Relaxed structures: P4/mmm TiAlN2(001) [rock salt (100)] on Fm-3m LiF(100)

8 cells of TiAlN2(001) on 9 of LiF(100), with [1-10] along [011]; the film is strained by +1.8% and +1.8% in the plane and −0.9% along its normal. The learned potential PET-MAD placed the film on the substrate, for up to three pairs of terminations. DFT then relaxed up to 6 Å on each side of the interface, with the rest of the substrate held and the rest of the film rigid, and the same atoms of each slab alone.

The interface (24 Al, 81 F, 81 Li, 48 N and 24 Ti atoms), relaxed in r2SCAN+rVV10:
258
Lattice="8.4139 0 0 0 8.4139 0 0 0 43.2" pbc="T T F"
F 1.407 1.402 7.067
F 4.212 1.402 7.067
F 7.016 1.402 7.067
Li 0.002 2.803 7.15
Li 2.806 2.803 7.15
Li 5.611 2.803 7.15
F 1.407 4.207 7.067
F 4.212 4.207 7.067
F 7.016 4.207 7.067
Li 0.002 5.607 7.15
Li 2.806 5.607 7.15
Li 5.611 5.607 7.15
F 1.407 7.011 7.067
F 4.212 7.011 7.067
F 7.016 7.011 7.067
Li 0.002 8.412 7.15
Li 2.806 8.412 7.15
Li 5.611 8.412 7.15
F 0.003 -0.001 9.094
F 2.807 -0.001 9.094
F 5.612 -0.001 9.094
Li 1.407 1.404 9.083
Li 4.211 1.404 9.083
Li 7.016 1.404 9.083
F 0.003 2.804 9.094
F 2.807 2.804 9.094
F 5.612 2.804 9.094
Li 1.407 4.209 9.083
Li 4.211 4.209 9.083
Li 7.016 4.209 9.083
F 0.003 5.609 9.094
F 2.807 5.609 9.094
F 5.612 5.609 9.094
Li 1.407 7.013 9.083
Li 4.211 7.013 9.083
Li 7.016 7.013 9.083
Li 0 0 11.083
Li 2.805 0 11.083
Li 5.609 0 11.083
F 1.402 1.402 11.083
F 4.207 1.402 11.083
F 7.012 1.402 11.083
Li 0 2.805 11.083
Li 2.805 2.805 11.083
Li 5.609 2.805 11.083
F 1.402 4.207 11.083
F 4.207 4.207 11.083
F 7.012 4.207 11.083
Li 0 5.609 11.083
Li 2.805 5.609 11.083
Li 5.609 5.609 11.083
F 1.402 7.012 11.083
F 4.207 7.012 11.083
F 7.012 7.012 11.083
F 0 0 13.066
F 2.805 0 13.066
F 5.609 0 13.066
Li 1.402 1.402 13.066
Li 4.207 1.402 13.066
Li 7.012 1.402 13.066
F 0 2.805 13.066
F 2.805 2.805 13.066
F 5.609 2.805 13.066
Li 1.402 4.207 13.066
Li 4.207 4.207 13.066
Li 7.012 4.207 13.066
F 0 5.609 13.066
F 2.805 5.609 13.066
F 5.609 5.609 13.066
Li 1.402 7.012 13.066
Li 4.207 7.012 13.066
Li 7.012 7.012 13.066
Li 0 0 15.049
Li 2.805 0 15.049
Li 5.609 0 15.049
F 1.402 1.402 15.049
F 4.207 1.402 15.049
F 7.012 1.402 15.049
Li 0 2.805 15.049
Li 2.805 2.805 15.049
Li 5.609 2.805 15.049
F 1.402 4.207 15.049
F 4.207 4.207 15.049
F 7.012 4.207 15.049
Li 0 5.609 15.049
Li 2.805 5.609 15.049
Li 5.609 5.609 15.049
F 1.402 7.012 15.049
F 4.207 7.012 15.049
F 7.012 7.012 15.049
F 0 0 17.032
F 2.805 0 17.032
F 5.609 0 17.032
Li 1.402 1.402 17.032
Li 4.207 1.402 17.032
Li 7.012 1.402 17.032
F 0 2.805 17.032
F 2.805 2.805 17.032
F 5.609 2.805 17.032
Li 1.402 4.207 17.032
Li 4.207 4.207 17.032
Li 7.012 4.207 17.032
F 0 5.609 17.032
F 2.805 5.609 17.032
F 5.609 5.609 17.032
Li 1.402 7.012 17.032
Li 4.207 7.012 17.032
Li 7.012 7.012 17.032
F 1.4 1.402 19.027
F 4.209 1.402 19.026
F 7.011 1.402 19.031
Li 0.002 2.806 19.024
Li 2.804 2.807 19.023
Li 5.607 2.806 19.024
F 1.4 4.205 19.023
F 4.209 4.205 19.024
F 7.011 4.205 19.027
Li 0.003 5.609 19.023
Li 2.804 5.609 19.024
Li 5.606 5.609 19.023
F 1.4 7.014 19.023
F 4.209 7.013 19.024
F 7.011 7.013 19.027
Li 0.002 8.412 19.024
Li 2.804 8.411 19.023
Li 5.607 8.412 19.024
F 2.806 0.018 21.018
Li 1.38 1.402 21.001
Li 4.227 1.402 20.996
Li 7.014 1.401 21.031
F 0.008 2.814 21.013
F 2.806 2.786 21.018
F 5.601 2.812 21.015
Li 1.422 4.224 21.028
Li 4.188 4.227 21.029
Li 7.011 4.186 20.998
F 2.804 5.609 20.979
F 5.628 5.609 21.018
F 8.396 5.609 21.018
Li 1.421 6.994 21.028
Li 4.189 6.99 21.029
Li 7.011 7.033 20.999
F 0.008 8.404 21.013
F 5.6 8.406 21.014
Li 2.806 0.026 22.927
F 7.014 1.402 22.945
Li 2.806 2.777 22.928
Li 5.638 5.609 22.931
Li 8.389 5.609 22.924
Li 0.013 2.819 22.992
Li 5.597 2.815 22.985
F 1.414 4.217 22.998
F 4.196 4.218 22.995
F 1.413 7.001 22.999
F 4.196 6.999 22.996
Li 0.014 8.399 22.993
Li 5.597 8.403 22.986
F 1.373 1.402 23.07
F 4.238 1.402 23.089
F 7.011 4.177 23.081
F 7.011 7.041 23.077
Li 2.801 5.61 23.17
N 2.769 1.411 25.913
N 6.975 1.415 25.916
N 0.661 3.506 25.906
N 4.881 3.506 25.908
N 2.771 5.618 25.873
N 6.976 5.621 25.913
N 0.661 7.726 25.906
N 4.881 7.726 25.907
Al 0.676 1.41 25.998
Al 4.86 1.409 25.991
Al 2.769 3.519 26.029
Al 6.978 3.528 25.994
Al 0.671 5.617 26.029
Al 4.868 5.617 26.028
Al 2.769 7.716 26.029
Al 6.978 7.712 25.995
Ti 6.976 1.411 28.04
Ti 4.883 3.505 28.049
Ti 4.883 7.73 28.05
N 0.667 1.411 28.056
Ti 2.771 1.411 28.052
N 4.873 1.411 28.056
Ti 0.657 3.505 28.05
N 2.77 3.515 28.053
N 6.977 3.515 28.056
N 0.668 5.618 28.053
Ti 2.77 5.617 28.056
N 4.872 5.618 28.053
Ti 6.977 5.618 28.052
Ti 0.657 7.73 28.05
N 2.77 7.72 28.053
N 6.977 7.721 28.056
Al 0.665 1.411 30.135
N 2.77 1.411 30.145
Al 4.875 1.411 30.135
N 6.977 1.411 30.143
N 0.667 3.515 30.144
Al 2.77 3.513 30.132
N 4.873 3.515 30.143
Al 6.977 3.513 30.135
Al 0.665 5.618 30.132
N 2.77 5.618 30.142
Al 4.874 5.617 30.132
N 6.977 5.618 30.145
N 0.667 7.721 30.143
Al 2.77 7.722 30.132
N 4.873 7.72 30.143
Al 6.977 7.723 30.135
N 0.667 1.411 32.223
Ti 2.77 1.411 32.223
N 4.874 1.411 32.223
Ti 6.977 1.411 32.223
Ti 0.667 3.514 32.223
N 2.77 3.514 32.223
Ti 4.874 3.514 32.223
N 6.977 3.514 32.223
N 0.667 5.618 32.223
Ti 2.77 5.618 32.223
N 4.874 5.618 32.223
Ti 6.977 5.618 32.223
Ti 0.667 7.721 32.223
N 2.77 7.721 32.223
Ti 4.874 7.721 32.223
N 6.977 7.721 32.223
Al 0.668 1.411 34.281
N 2.769 1.41 34.28
Al 4.875 1.411 34.281
N 6.976 1.41 34.28
N 0.666 3.514 34.28
Al 2.771 3.514 34.281
N 4.873 3.514 34.28
Al 6.978 3.514 34.281
Al 0.668 5.618 34.281
N 2.769 5.617 34.28
Al 4.875 5.618 34.281
N 6.976 5.617 34.28
N 0.666 7.721 34.28
Al 2.771 7.721 34.281
N 4.873 7.721 34.28
Al 6.978 7.721 34.281
N 0.663 1.409 36.303
Ti 2.766 1.408 36.266
N 4.87 1.409 36.303
Ti 6.973 1.408 36.266
Ti 0.663 3.512 36.266
N 2.767 3.513 36.303
Ti 4.87 3.512 36.266
N 6.974 3.513 36.303
N 0.663 5.616 36.303
Ti 2.766 5.615 36.266
N 4.87 5.616 36.303
Ti 6.973 5.615 36.266
Ti 0.663 7.719 36.266
N 2.767 7.72 36.303
Ti 4.87 7.719 36.266
N 6.974 7.72 36.303

The strained slab of P4/mmm TiAlN2(001) [rock salt (100)] alone (24 Al, 48 N and 24 Ti atoms), relaxed in r2SCAN+rVV10:
96
Lattice="8.4139 0 0 0 8.4139 0 0 0 24" pbc="T T F"
N 2.748 1.407 6.767
N 6.955 1.407 6.767
N 0.644 3.51 6.767
N 4.851 3.51 6.767
N 2.748 5.614 6.767
N 6.955 5.614 6.767
N 0.644 7.717 6.767
N 4.851 7.717 6.767
Al 0.645 1.407 6.877
Al 4.852 1.407 6.877
Al 2.749 3.511 6.877
Al 6.956 3.511 6.877
Al 0.645 5.614 6.877
Al 4.852 5.614 6.877
Al 2.749 7.718 6.877
Al 6.956 7.718 6.877
N 0.645 1.407 8.918
Ti 2.749 1.407 8.915
N 4.852 1.407 8.918
Ti 6.956 1.407 8.915
Ti 0.645 3.51 8.915
N 2.749 3.51 8.918
Ti 4.852 3.51 8.915
N 6.955 3.51 8.918
N 0.645 5.614 8.918
Ti 2.749 5.614 8.915
N 4.852 5.614 8.918
Ti 6.956 5.614 8.915
Ti 0.645 7.717 8.915
N 2.749 7.717 8.918
Ti 4.852 7.717 8.915
N 6.955 7.717 8.918
Al 0.645 1.407 10.997
N 2.749 1.407 11.005
Al 4.852 1.407 10.997
N 6.956 1.407 11.005
N 0.645 3.51 11.005
Al 2.749 3.51 10.997
N 4.852 3.51 11.005
Al 6.956 3.51 10.997
Al 0.645 5.614 10.997
N 2.749 5.614 11.005
Al 4.852 5.614 10.997
N 6.956 5.614 11.005
N 0.645 7.717 11.005
Al 2.749 7.717 10.997
N 4.852 7.717 11.005
Al 6.956 7.717 10.997
N 0.645 1.407 13.083
Ti 2.749 1.407 13.083
N 4.852 1.407 13.083
Ti 6.956 1.407 13.083
Ti 0.645 3.51 13.083
N 2.749 3.51 13.083
Ti 4.852 3.51 13.083
N 6.956 3.51 13.083
N 0.645 5.614 13.083
Ti 2.749 5.614 13.083
N 4.852 5.614 13.083
Ti 6.956 5.614 13.083
Ti 0.645 7.717 13.083
N 2.749 7.717 13.083
Ti 4.852 7.717 13.083
N 6.956 7.717 13.083
Al 0.646 1.407 15.14
N 2.748 1.406 15.14
Al 4.854 1.407 15.14
N 6.955 1.406 15.14
N 0.644 3.51 15.14
Al 2.75 3.51 15.14
N 4.851 3.51 15.14
Al 6.957 3.51 15.14
Al 0.646 5.614 15.14
N 2.748 5.613 15.14
Al 4.854 5.614 15.14
N 6.955 5.613 15.14
N 0.644 7.717 15.14
Al 2.75 7.717 15.14
N 4.851 7.717 15.14
Al 6.957 7.717 15.14
Ti 2.745 1.404 17.125
Ti 6.952 1.404 17.125
Ti 0.641 3.508 17.125
Ti 4.848 3.508 17.125
Ti 2.745 5.611 17.125
Ti 6.952 5.611 17.125
Ti 0.641 7.715 17.125
Ti 4.848 7.715 17.125
N 0.642 1.405 17.163
N 4.849 1.405 17.163
N 2.745 3.509 17.163
N 6.952 3.509 17.163
N 0.642 5.612 17.163
N 4.849 5.612 17.163
N 2.745 7.716 17.163
N 6.952 7.716 17.163

The interface (24 Al, 81 F, 81 Li, 48 N and 24 Ti atoms), relaxed in r2SCAN+rVV10:
258
Lattice="8.4139 0 0 0 8.4139 0 0 0 43.2" pbc="T T F"
F 1.407 1.402 7.049
F 4.212 1.402 7.049
F 7.016 1.402 7.049
F 1.407 4.207 7.049
F 4.212 4.207 7.049
F 7.016 4.207 7.049
F 1.407 7.011 7.049
F 4.212 7.011 7.049
F 7.016 7.011 7.049
Li 0.002 2.803 7.131
Li 2.806 2.803 7.131
Li 5.611 2.803 7.131
Li 0.002 5.607 7.131
Li 2.806 5.607 7.131
Li 5.611 5.607 7.131
Li 0.002 8.412 7.131
Li 2.806 8.412 7.131
Li 5.611 8.412 7.131
F 0.003 -0.001 9.075
F 2.807 -0.001 9.075
F 5.612 -0.001 9.075
Li 1.407 1.404 9.064
Li 4.211 1.404 9.064
Li 7.016 1.404 9.064
F 0.003 2.804 9.075
F 2.807 2.804 9.075
F 5.612 2.804 9.075
Li 1.407 4.209 9.064
Li 4.211 4.209 9.064
Li 7.016 4.209 9.064
F 0.003 5.609 9.075
F 2.807 5.609 9.075
F 5.612 5.609 9.075
Li 1.407 7.013 9.064
Li 4.211 7.013 9.064
Li 7.016 7.013 9.064
Li 0 0 11.064
Li 2.805 0 11.064
Li 5.609 0 11.064
F 1.402 1.402 11.064
F 4.207 1.402 11.064
F 7.012 1.402 11.064
Li 0 2.805 11.064
Li 2.805 2.805 11.064
Li 5.609 2.805 11.064
F 1.402 4.207 11.064
F 4.207 4.207 11.064
F 7.012 4.207 11.064
Li 0 5.609 11.064
Li 2.805 5.609 11.064
Li 5.609 5.609 11.064
F 1.402 7.012 11.064
F 4.207 7.012 11.064
F 7.012 7.012 11.064
F 0 0 13.047
F 2.805 0 13.047
F 5.609 0 13.047
Li 1.402 1.402 13.047
Li 4.207 1.402 13.047
Li 7.012 1.402 13.047
F 0 2.805 13.047
F 2.805 2.805 13.047
F 5.609 2.805 13.047
Li 1.402 4.207 13.047
Li 4.207 4.207 13.047
Li 7.012 4.207 13.047
F 0 5.609 13.047
F 2.805 5.609 13.047
F 5.609 5.609 13.047
Li 1.402 7.012 13.047
Li 4.207 7.012 13.047
Li 7.012 7.012 13.047
Li 0 0 15.031
Li 2.805 0 15.031
Li 5.609 0 15.031
F 1.402 1.402 15.031
F 4.207 1.402 15.031
F 7.012 1.402 15.031
Li 0 2.805 15.031
Li 2.805 2.805 15.031
Li 5.609 2.805 15.031
F 1.402 4.207 15.031
F 4.207 4.207 15.031
F 7.012 4.207 15.031
Li 0 5.609 15.031
Li 2.805 5.609 15.031
Li 5.609 5.609 15.031
F 1.402 7.012 15.031
F 4.207 7.012 15.031
F 7.012 7.012 15.031
F 0 0 17.014
F 2.805 0 17.014
F 5.609 0 17.014
Li 1.402 1.402 17.014
Li 4.207 1.402 17.014
Li 7.012 1.402 17.014
F 0 2.805 17.014
F 2.805 2.805 17.014
F 5.609 2.805 17.014
Li 1.402 4.207 17.014
Li 4.207 4.207 17.014
Li 7.012 4.207 17.014
F 0 5.609 17.014
F 2.805 5.609 17.014
F 5.609 5.609 17.014
Li 1.402 7.012 17.014
Li 4.207 7.012 17.014
Li 7.012 7.012 17.014
Li 0 0 19.007
F 1.403 1.403 19.006
F 4.207 1.403 19.009
F 7.011 1.403 19.006
Li 0 2.806 19.007
Li 2.803 2.807 19.005
Li 5.611 2.807 19.005
F 1.403 4.207 19.008
F 4.207 4.206 19.005
F 7.011 4.207 19.008
Li 0 5.61 19.007
Li 2.804 5.61 19.007
Li 5.61 5.61 19.007
F 1.403 7.012 19.008
F 4.207 7.013 19.006
F 7.011 7.012 19.008
Li 2.803 8.413 19.005
Li 5.611 8.413 19.005
F 0 0.024 21.006
Li 1.427 1.403 20.99
Li 4.207 1.403 21.009
Li 6.987 1.403 20.99
F 0 2.782 21.005
F 2.796 2.815 20.993
F 5.619 2.815 20.993
Li 1.391 4.219 21.012
Li 4.207 4.183 20.989
Li 7.023 4.219 21.012
F 0 5.61 20.975
F 2.828 5.61 21.005
F 5.586 5.61 21.006
Li 1.391 7.001 21.012
Li 4.207 7.037 20.99
Li 7.023 7.001 21.012
F 2.795 8.405 20.993
F 5.619 8.405 20.993
Li 0 0.026 22.921
F 4.207 1.403 22.902
Li 0 2.78 22.922
Li 2.83 5.61 22.921
Li 5.584 5.61 22.921
Li 2.797 2.813 22.986
Li 5.617 2.814 22.987
F 1.391 4.22 22.973
F 7.024 4.22 22.974
F 1.391 7.001 22.974
F 7.023 7.001 22.974
Li 2.797 8.407 22.987
Li 5.617 8.407 22.987
F 1.438 1.403 23.079
F 6.976 1.403 23.078
F 4.207 4.172 23.08
Li 0 5.611 23.071
F 4.207 7.048 23.078
N -0.001 1.408 25.887
Ti 2.09 1.407 25.875
N 4.206 1.408 25.862
Ti 6.323 1.407 25.875
Ti -0.001 3.52 25.925
N 2.101 3.513 25.876
Ti 4.206 3.524 25.875
N 6.312 3.513 25.876
N -0.001 5.614 25.866
Ti 2.094 5.615 25.925
N 4.206 5.615 25.887
Ti 6.319 5.615 25.925
N 2.101 7.716 25.876
Ti 4.206 7.705 25.876
N 6.312 7.716 25.876
Ti 8.413 7.709 25.925
Al -0.001 1.408 27.917
N 2.107 1.407 27.906
Al 4.206 1.408 27.888
N 6.305 1.407 27.906
N -0.001 3.512 27.923
Al 2.115 3.499 27.912
N 4.206 3.507 27.906
Al 6.297 3.498 27.912
Al -0.001 5.614 27.929
N 2.102 5.614 27.923
Al 4.206 5.614 27.917
N 6.311 5.614 27.923
Al 2.115 7.731 27.913
N 4.206 7.723 27.906
Al 6.297 7.731 27.913
N 8.413 7.717 27.923
N -0.001 1.408 29.995
Ti 2.111 1.408 29.986
N 4.206 1.408 29.996
Ti 6.302 1.408 29.986
Ti -0.001 3.513 29.987
N 2.104 3.51 29.995
Ti 4.206 3.503 29.986
N 6.309 3.51 29.995
N -0.001 5.615 29.999
Ti 2.101 5.615 29.987
N 4.206 5.615 29.995
Ti 6.312 5.614 29.987
Ti -0.001 7.716 29.987
N 2.104 7.719 29.995
Ti 4.206 7.726 29.986
N 6.309 7.719 29.995
Al -0.001 1.408 32.067
N 2.103 1.408 32.067
Al 4.206 1.408 32.067
N 6.31 1.408 32.067
N -0.001 3.511 32.067
Al 2.103 3.511 32.067
N 4.206 3.511 32.067
Al 6.31 3.511 32.067
Al -0.001 5.615 32.067
N 2.103 5.615 32.067
Al 4.206 5.615 32.067
N 6.31 5.615 32.067
N -0.001 7.718 32.067
Al 2.103 7.718 32.067
N 4.206 7.718 32.067
Al 6.31 7.718 32.067
Ti 2.102 1.407 34.128
N 4.205 1.407 34.117
Ti 6.309 1.407 34.128
N 8.412 1.407 34.117
N 2.102 3.511 34.117
Ti 4.205 3.51 34.128
N 6.309 3.511 34.117
Ti 8.412 3.51 34.128
Ti 2.102 5.614 34.128
N 4.205 5.614 34.117
Ti 6.309 5.614 34.128
N 8.412 5.614 34.117
N 2.102 7.718 34.117
Ti 4.205 7.717 34.128
N 6.309 7.718 34.117
Ti 8.412 7.717 34.128
Al 0.001 1.41 36.169
Al 4.207 1.41 36.169
Al 2.104 3.514 36.169
Al 6.311 3.514 36.169
Al 0.001 5.617 36.169
Al 4.207 5.617 36.169
Al 2.104 7.721 36.169
Al 6.311 7.721 36.169
N 2.098 1.407 36.257
N 6.304 1.407 36.257
N 4.201 3.511 36.257
N 8.408 3.511 36.257
N 2.098 5.614 36.257
N 6.304 5.614 36.257
N 4.201 7.718 36.257
N 8.408 7.718 36.257

The strained slab of P4/mmm TiAlN2(001) [rock salt (100)] alone (24 Al, 48 N and 24 Ti atoms), relaxed in r2SCAN+rVV10:
96
Lattice="8.4139 0 0 0 8.4139 0 0 0 24" pbc="T T F"
Ti 2.102 1.407 6.814
N 4.206 1.407 6.776
Ti 6.309 1.407 6.814
N 8.413 1.407 6.776
N 2.102 3.511 6.776
Ti 4.206 3.511 6.814
N 6.309 3.511 6.776
Ti 8.413 3.511 6.814
Ti 2.102 5.614 6.814
N 4.206 5.614 6.777
Ti 6.309 5.614 6.814
N 8.413 5.614 6.776
N 2.102 7.718 6.777
Ti 4.206 7.718 6.814
N 6.309 7.718 6.776
Ti 8.413 7.718 6.814
N 2.102 1.407 8.822
Al 4.206 1.408 8.824
N 6.309 1.407 8.822
Al 8.413 1.407 8.824
N -0.001 3.511 8.822
Al 2.103 3.511 8.824
N 4.206 3.511 8.822
Al 6.309 3.511 8.824
N 2.102 5.614 8.822
Al 4.206 5.614 8.824
N 6.309 5.614 8.822
Al 8.413 5.614 8.824
Al 2.103 7.718 8.824
N 4.206 7.718 8.822
Al 6.309 7.718 8.824
N 8.413 7.718 8.822
Ti 2.103 1.408 10.897
N 4.206 1.407 10.902
Ti 6.309 1.407 10.896
N 8.413 1.407 10.902
Ti -0.001 3.511 10.896
N 2.103 3.511 10.902
Ti 4.206 3.511 10.897
N 6.31 3.511 10.902
Ti 2.103 5.614 10.897
N 4.206 5.614 10.902
Ti 6.31 5.614 10.897
N 8.413 5.614 10.902
N 2.103 7.718 10.902
Ti 4.206 7.718 10.897
N 6.31 7.718 10.902
Ti 8.413 7.718 10.896
Al -0.001 1.408 12.976
N 2.103 1.408 12.976
Al 4.206 1.408 12.976
N 6.31 1.408 12.976
N -0.001 3.511 12.976
Al 2.103 3.511 12.976
N 4.206 3.511 12.976
Al 6.31 3.511 12.976
Al -0.001 5.615 12.976
N 2.103 5.615 12.976
Al 4.206 5.615 12.976
N 6.31 5.615 12.976
N -0.001 7.718 12.976
Al 2.103 7.718 12.976
N 4.206 7.718 12.976
Al 6.31 7.718 12.976
Ti 2.102 1.407 15.037
N 4.205 1.407 15.026
Ti 6.309 1.407 15.037
N 8.412 1.407 15.026
N 2.102 3.511 15.026
Ti 4.206 3.51 15.037
N 6.309 3.511 15.026
Ti 8.413 3.51 15.037
Ti 2.102 5.614 15.037
N 4.205 5.614 15.026
Ti 6.309 5.614 15.037
N 8.412 5.614 15.026
N 2.102 7.718 15.026
Ti 4.206 7.717 15.037
N 6.309 7.718 15.026
Ti 8.413 7.717 15.037
Al 0.001 1.41 17.078
Al 4.208 1.41 17.078
Al 2.104 3.514 17.078
Al 6.311 3.514 17.078
Al 0.001 5.617 17.078
Al 4.208 5.617 17.078
Al 2.104 7.721 17.078
Al 6.311 7.721 17.078
N 2.098 1.407 17.166
N 6.305 1.407 17.166
N 4.201 3.511 17.166
N 8.408 3.511 17.166
N 2.098 5.614 17.166
N 6.305 5.614 17.166
N 4.201 7.718 17.166
N 8.408 7.718 17.166
